Relaxed point defects in NbN (P-6m2)

Each is one defect in a periodic cell, named by the atoms that it adds and removes. Nearby atoms may have rearranged, and its site needn't be the most stable one. Unless it was free, the lattice is the bulk crystal's, which may come from another functional.

One interstitial He atom (HeN27Nb27), relaxed in r2SCAN with the lattice free:
55
Lattice="0 0 8.6357 -4.4461 7.7012 0 -8.8925 -0.0001 0" pbc="T T T"
Nb -8.884 0.021 0.004
Nb -11.827 5.118 0.004
Nb -5.941 5.118 0.004
N -8.884 1.708 1.432
N -5.923 1.709 1.44
N -2.953 1.709 1.44
N -10.366 4.274 1.432
N -7.403 4.274 1.432
N -4.438 4.27 1.433
N -11.844 6.844 1.433
N -8.884 6.838 1.44
N -5.924 6.844 1.433
Nb -10.368 2.562 2.872
Nb -7.401 2.562 2.872
Nb -4.438 2.565 2.872
Nb -11.851 5.132 2.872
Nb -8.884 5.132 2.872
Nb -5.917 5.132 2.872
Nb -13.33 7.694 2.872
Nb -10.368 7.697 2.872
Nb -7.401 7.697 2.872
N -8.884 1.708 4.312
N -5.923 1.709 4.304
N -2.953 1.709 4.304
N -10.366 4.274 4.313
N -7.403 4.274 4.312
N -4.438 4.27 4.311
N -11.844 6.844 4.311
N -8.884 6.838 4.304
N -5.924 6.844 4.311
Nb -8.884 0.021 5.74
Nb -5.907 0.004 5.746
Nb -2.969 0.004 5.746
Nb -4.438 2.548 5.746
Nb -11.827 5.118 5.74
Nb -5.941 5.118 5.74
Nb -10.365 2.564 5.751
Nb -7.404 2.564 5.751
Nb -8.884 5.128 5.751
N -8.884 1.709 7.19
N -5.916 1.705 7.19
N -2.96 1.705 7.19
N -4.438 4.132 7.19
N -10.365 4.274 7.19
N -7.404 4.274 7.19
He -4.437 5.986 7.189
N -8.884 6.847 7.19
N -11.725 6.913 7.19
N -6.043 6.912 7.19
Nb -5.907 0.004 8.634
Nb -2.969 0.004 8.634
Nb -4.438 2.548 8.634
Nb -10.365 2.564 8.629
Nb -7.404 2.564 8.629
Nb -8.884 5.128 8.629

O in place of one N atom (N31Nb32O), relaxed in r2SCAN:
64
Lattice="-1.4764 7.6718 -5.753 7.3822 2.5573 -5.753 1.4764 -7.6718 -5.753" pbc="T T T"
N 5.914 1.713 -15.821
Nb 7.382 2.542 -14.366
Nb 4.432 2.559 -14.383
N 7.378 -0.855 -12.943
N 2.955 1.71 -12.944
N 5.909 1.702 -12.944
N 4.43 4.267 -12.945
N 5.901 6.817 -12.945
Nb 4.429 -2.556 -11.506
Nb 7.369 -2.55 -11.522
Nb 2.95 0.002 -11.507
Nb 5.904 0 -11.506
Nb 4.43 2.558 -11.505
Nb 5.907 5.114 -11.503
N 2.953 -3.407 -10.068
N 5.917 -3.406 -10.068
N 7.384 -0.864 -10.068
N 1.468 -0.844 -10.068
N 4.425 -0.85 -10.068
O 0 1.705 -10.068
N 2.942 1.708 -10.068
N 5.903 1.703 -10.068
N 1.474 4.251 -10.068
N 4.43 4.262 -10.068
N 2.954 6.819 -10.068
N 5.906 6.819 -10.068
Nb 1.476 -2.558 -8.63
Nb 4.429 -2.556 -8.63
Nb 7.369 -2.55 -8.613
Nb 2.95 0.002 -8.629
Nb 5.904 0 -8.63
Nb 1.49 2.565 -8.613
Nb 4.43 2.558 -8.63
Nb 0 5.111 -8.63
Nb 2.953 5.115 -8.63
Nb 5.907 5.114 -8.632
Nb 4.429 7.672 -8.63
N 1.477 -5.967 -7.189
N 2.957 -3.411 -7.191
N 1.473 -0.857 -7.192
N 4.427 -0.851 -7.191
N 0.001 1.704 -7.193
N 2.955 1.71 -7.192
N 5.909 1.702 -7.191
N 1.48 4.261 -7.191
N 4.43 4.267 -7.19
N -0.003 6.815 -7.19
N 2.951 6.821 -7.192
Nb 2.966 -5.107 -5.77
Nb 1.476 -2.561 -5.753
Nb 4.429 -2.557 -5.753
Nb 0 -0.001 -5.75
Nb 2.954 0 -5.752
Nb 5.905 0 -5.753
Nb 7.382 2.542 -5.77
Nb 1.478 2.557 -5.75
Nb 4.432 2.559 -5.753
Nb 0 5.114 -5.752
N 1.477 -0.856 -4.315
N 0.001 1.704 -4.315
N 2.956 1.706 -4.315
Nb 0 -0.001 -2.879
Nb 2.954 0 -2.878
Nb 1.478 2.557 -2.879

Se in place of one N atom (N31Nb32Se), relaxed in r2SCAN:
64
Lattice="-1.4764 7.6718 -5.753 7.3822 2.5573 -5.753 1.4764 -7.6718 -5.753" pbc="T T T"
Nb 7.384 2.431 -14.301
N 7.372 -0.834 -12.96
N 2.981 1.701 -12.969
N 4.419 -0.846 -12.941
N 5.891 1.69 -12.928
N 4.409 4.262 -12.928
N 5.896 6.837 -12.928
Nb 7.271 -2.493 -11.586
Nb 2.947 0.003 -11.507
Nb 5.888 0.016 -11.503
Nb 4.447 2.562 -11.503
Nb 5.913 5.111 -11.492
N 5.874 -3.385 -10.068
N 1.471 -0.889 -10.068
N 4.404 -0.838 -10.068
N 7.345 -0.837 -10.068
Se 0 1.705 -10.068
N 2.981 1.728 -10.068
N 5.906 1.709 -10.068
N 1.509 4.274 -10.068
N 4.439 4.268 -10.068
N 2.951 6.82 -10.068
N 5.905 6.809 -10.068
N 4.435 9.342 -10.068
Nb 5.911 -5.112 -8.634
Nb 1.481 -2.575 -8.632
Nb 4.407 -2.549 -8.633
Nb 2.947 0.003 -8.628
Nb 5.888 0.016 -8.633
Nb 4.447 2.562 -8.632
Nb 2.961 5.131 -8.631
Nb 5.913 5.111 -8.644
Nb 4.419 7.657 -8.631
Nb 7.271 -2.493 -8.549
Nb 1.587 2.618 -8.548
N 2.958 -3.39 -7.208
N 1.494 -0.875 -7.166
N 4.419 -0.846 -7.194
N 2.981 1.701 -7.166
N 5.891 1.69 -7.208
N 1.482 4.282 -7.175
N 4.409 4.262 -7.207
N 0.017 6.797 -7.216
N 0.004 1.702 -7.148
Nb 3.063 -5.053 -5.835
Nb 4.437 -2.541 -5.751
Nb 5.896 -0.015 -5.751
Nb 7.384 2.431 -5.835
Nb 0.005 5.097 -5.75
Nb 1.477 -2.563 -5.748
Nb 0.006 0.001 -5.737
Nb 2.957 -0.002 -5.747
Nb 1.479 2.551 -5.737
Nb 4.435 2.56 -5.748
Nb 2.93 5.123 -5.75
N 1.485 -0.863 -4.315
N 0.007 1.701 -4.315
N 2.967 1.703 -4.315
N 1.473 4.26 -4.315
Nb 1.477 -2.563 -2.881
Nb 0.006 0.001 -2.892
Nb 2.957 -0.002 -2.882
Nb 1.479 2.551 -2.892
N 0.004 1.702 -1.481

B in place of one N atom (BN31Nb32), relaxed in r2SCAN:
64
Lattice="-1.4764 7.6718 -5.753 7.3822 2.5573 -5.753 1.4764 -7.6718 -5.753" pbc="T T T"
Nb 7.382 2.541 -14.381
N 7.386 -0.841 -12.955
N 2.959 1.694 -12.957
N 5.894 1.703 -12.932
N 4.421 4.253 -12.933
N 5.909 6.831 -12.933
Nb 7.368 -2.549 -11.508
Nb 2.951 0.001 -11.506
Nb 5.902 0.005 -11.505
Nb 1.491 2.566 -11.508
Nb 4.434 2.557 -11.506
Nb 5.908 5.113 -11.506
Nb 5.906 10.213 -11.508
N 5.886 -3.406 -10.068
N 1.482 -0.87 -10.068
N 4.427 -0.851 -10.068
N 7.369 -0.837 -10.068
B 0 1.705 -10.068
N 2.971 1.709 -10.068
N 5.908 1.707 -10.068
N 1.489 4.277 -10.068
N 4.432 4.265 -10.068
N 2.952 6.82 -10.068
N 5.905 6.815 -10.068
N 4.423 9.358 -10.068
Nb 5.906 -5.115 -8.63
Nb 1.479 -2.561 -8.63
Nb 4.423 -2.557 -8.63
Nb 7.368 -2.549 -8.627
Nb 2.951 0.001 -8.63
Nb 5.902 0.005 -8.63
Nb 1.491 2.566 -8.627
Nb 4.434 2.557 -8.63
Nb 2.956 5.119 -8.629
Nb 5.908 5.113 -8.63
Nb 4.427 7.667 -8.629
N 2.949 -3.399 -7.204
N 1.489 -0.853 -7.178
N 4.429 -0.852 -7.191
N 0 1.705 -7.172
N 2.959 1.694 -7.178
N 5.894 1.703 -7.204
N 1.472 4.273 -7.179
N 4.421 4.253 -7.202
N 0.012 6.819 -7.204
N 2.953 6.819 -7.191
Nb 1.477 -2.558 -5.752
Nb 4.433 -2.553 -5.753
Nb 0.002 0.001 -5.752
Nb 2.954 -0.001 -5.753
Nb 5.904 -0.005 -5.753
Nb 1.477 2.555 -5.752
Nb 4.43 2.557 -5.752
Nb 0.002 5.111 -5.753
Nb 2.947 5.115 -5.752
N 1.477 -0.851 -4.315
N 0.001 1.704 -4.315
N 2.952 1.704 -4.315
N 1.475 4.259 -4.315
Nb 1.477 -2.558 -2.877
Nb 0.002 0.001 -2.877
Nb 2.954 -0.001 -2.877
Nb 1.477 2.555 -2.877
N 0 1.705 -1.458

H in place of one N atom (HN31Nb32, net moment 1.8 μB), relaxed in r2SCAN:
64
Lattice="-1.4764 7.6718 -5.753 7.3822 2.5573 -5.753 1.4764 -7.6718 -5.753" pbc="T T T"
Nb 7.382 2.536 -14.381
Nb 4.435 2.56 -14.383
N 2.96 1.702 -12.951
N 7.382 -0.846 -12.95
N 5.9 1.701 -12.935
N 4.423 4.259 -12.939
N 5.905 6.826 -12.939
Nb 7.363 -2.546 -11.508
Nb 2.945 0.004 -11.507
Nb 5.905 0.002 -11.506
Nb 1.494 2.568 -11.508
Nb 4.429 2.555 -11.505
Nb 5.909 5.113 -11.507
Nb 5.905 10.208 -11.508
N 2.954 -3.408 -10.068
N 5.902 -3.41 -10.068
N 1.478 -0.854 -10.068
N 4.424 -0.849 -10.068
N 7.38 -0.849 -10.068
H -0.001 1.705 -10.068
N 2.955 1.704 -10.068
N 5.904 1.703 -10.068
N 1.478 4.265 -10.068
N 4.433 4.264 -10.068
N 2.958 6.817 -10.068
N 5.906 6.816 -10.068
N 4.428 9.374 -10.068
Nb 1.479 -2.556 -8.631
Nb 4.427 -2.557 -8.63
Nb 7.363 -2.546 -8.628
Nb 2.945 0.004 -8.629
Nb 5.905 0.002 -8.63
Nb 1.494 2.568 -8.628
Nb 4.429 2.555 -8.631
Nb 0 5.108 -8.63
Nb 2.953 5.117 -8.63
Nb 5.909 5.113 -8.628
Nb 4.428 7.67 -8.63
N 2.953 -3.403 -7.2
N 1.483 -0.857 -7.185
N 4.428 -0.851 -7.188
N 0 1.705 -7.19
N 2.96 1.702 -7.185
N 5.9 1.701 -7.2
N 1.477 4.269 -7.182
N 4.423 4.259 -7.197
N 0.006 6.815 -7.198
N 2.951 6.82 -7.195
Nb 1.477 -2.564 -5.753
Nb 4.43 -2.555 -5.753
Nb 0.001 0.001 -5.755
Nb 2.955 -0.001 -5.751
Nb 5.904 -0.001 -5.753
Nb 1.476 2.555 -5.755
Nb 4.435 2.56 -5.753
Nb 0.002 5.116 -5.752
Nb 2.95 5.114 -5.753
N 1.475 -0.855 -4.315
N 0.001 1.704 -4.315
N 2.954 1.707 -4.315
Nb 0.001 0.001 -2.875
Nb 2.955 -0.001 -2.878
Nb 1.476 2.555 -2.875
N 0 1.705 -1.439

C in place of one N atom (CN31Nb32), relaxed in r2SCAN:
64
Lattice="-1.4764 7.6718 -5.753 7.3822 2.5573 -5.753 1.4764 -7.6718 -5.753" pbc="T T T"
N 7.384 -0.847 -12.949
N 2.955 1.7 -12.95
N 5.9 1.705 -12.939
N 4.426 4.258 -12.939
N 5.908 6.825 -12.939
Nb 7.381 -2.557 -11.503
Nb 0 -0.001 -11.503
Nb 2.953 0 -11.506
Nb 5.905 0.002 -11.506
Nb 1.478 2.558 -11.503
Nb 4.431 2.557 -11.506
Nb 5.906 5.114 -11.506
N 5.896 -3.409 -10.068
N 1.48 -0.862 -10.068
N 4.429 -0.852 -10.068
N 7.376 -0.844 -10.068
C 0 1.705 -10.068
N 2.963 1.706 -10.068
N 5.907 1.707 -10.068
N 1.482 4.271 -10.068
N 4.43 4.263 -10.068
N 2.951 6.82 -10.068
N 5.905 6.818 -10.068
N 4.425 9.367 -10.068
Nb 5.906 -5.115 -8.63
Nb 1.478 -2.558 -8.629
Nb 4.428 -2.557 -8.63
Nb 7.381 -2.557 -8.633
Nb 0 -0.001 -8.633
Nb 2.953 0 -8.63
Nb 5.905 0.002 -8.63
Nb 1.478 2.558 -8.633
Nb 4.431 2.557 -8.629
Nb 2.954 5.116 -8.629
Nb 5.906 5.114 -8.629
Nb 4.429 7.67 -8.629
N 2.95 -3.405 -7.196
N 1.482 -0.852 -7.186
N 4.43 -0.853 -7.192
N -0.001 1.705 -7.183
N 2.955 1.7 -7.186
N 5.9 1.705 -7.196
N 1.474 4.267 -7.186
N 4.426 4.258 -7.196
N 0.005 6.82 -7.197
N 2.953 6.819 -7.191
Nb 1.477 -2.557 -5.753
Nb 4.431 -2.556 -5.753
Nb 0.001 0.001 -5.753
Nb 2.953 0 -5.753
Nb 5.905 -0.002 -5.753
Nb 1.476 2.556 -5.753
Nb 4.429 2.556 -5.753
Nb 0.001 5.113 -5.753
Nb 2.951 5.114 -5.753
N 1.476 -0.851 -4.315
N 0 1.705 -4.315
N 2.951 1.704 -4.315
N 1.476 4.26 -4.315
Nb 1.477 -2.557 -2.877
Nb 0.001 0.001 -2.876
Nb 2.953 0 -2.876
Nb 1.476 2.556 -2.876
N -0.001 1.705 -1.446

As in place of one N atom (AsN31Nb32), relaxed in r2SCAN:
64
Lattice="-1.4764 7.6718 -5.753 7.3822 2.5573 -5.753 1.4764 -7.6718 -5.753" pbc="T T T"
Nb 7.384 2.436 -14.304
N 7.376 -0.832 -12.962
N 2.98 1.697 -12.971
N 4.42 -0.847 -12.941
N 5.888 1.692 -12.926
N 4.409 4.257 -12.926
N 5.9 6.839 -12.926
Nb 7.276 -2.496 -11.583
Nb 2.947 0.003 -11.507
Nb 5.889 0.015 -11.503
Nb 4.446 2.561 -11.503
Nb 5.912 5.111 -11.492
N 5.87 -3.388 -10.068
N 1.475 -0.891 -10.068
N 4.406 -0.839 -10.068
N 7.345 -0.833 -10.068
As -0.001 1.705 -10.068
N 2.986 1.725 -10.068
N 5.906 1.71 -10.068
N 1.509 4.28 -10.068
N 4.439 4.267 -10.068
N 2.95 6.821 -10.068
N 5.906 6.809 -10.068
N 4.431 9.339 -10.068
Nb 5.911 -5.112 -8.634
Nb 1.481 -2.574 -8.632
Nb 4.408 -2.55 -8.633
Nb 7.276 -2.496 -8.553
Nb 2.947 0.003 -8.629
Nb 5.889 0.015 -8.633
Nb 1.582 2.616 -8.551
Nb 4.446 2.561 -8.632
Nb 2.961 5.13 -8.631
Nb 5.912 5.111 -8.644
Nb 4.42 7.657 -8.631
N 2.955 -3.388 -7.21
N 1.497 -0.872 -7.164
N 4.42 -0.847 -7.194
N 2.98 1.697 -7.164
N 5.888 1.692 -7.21
N 1.479 4.284 -7.173
N 4.409 4.257 -7.209
N 0.021 6.8 -7.218
N 0.003 1.703 -7.142
Nb 3.058 -5.056 -5.831
Nb 4.437 -2.542 -5.751
Nb 5.896 -0.015 -5.751
Nb 7.384 2.436 -5.831
Nb 0.005 5.098 -5.75
Nb 1.477 -2.562 -5.748
Nb 0.006 0.001 -5.737
Nb 2.957 -0.002 -5.748
Nb 1.478 2.552 -5.737
Nb 4.434 2.559 -5.748
Nb 2.931 5.122 -5.75
N 1.486 -0.862 -4.315
N 0.006 1.702 -4.315
N 2.966 1.702 -4.315
N 1.472 4.26 -4.315
Nb 1.477 -2.562 -2.881
Nb 0.006 0.001 -2.892
Nb 2.957 -0.002 -2.881
Nb 1.478 2.552 -2.892
N 0.003 1.703 -1.488
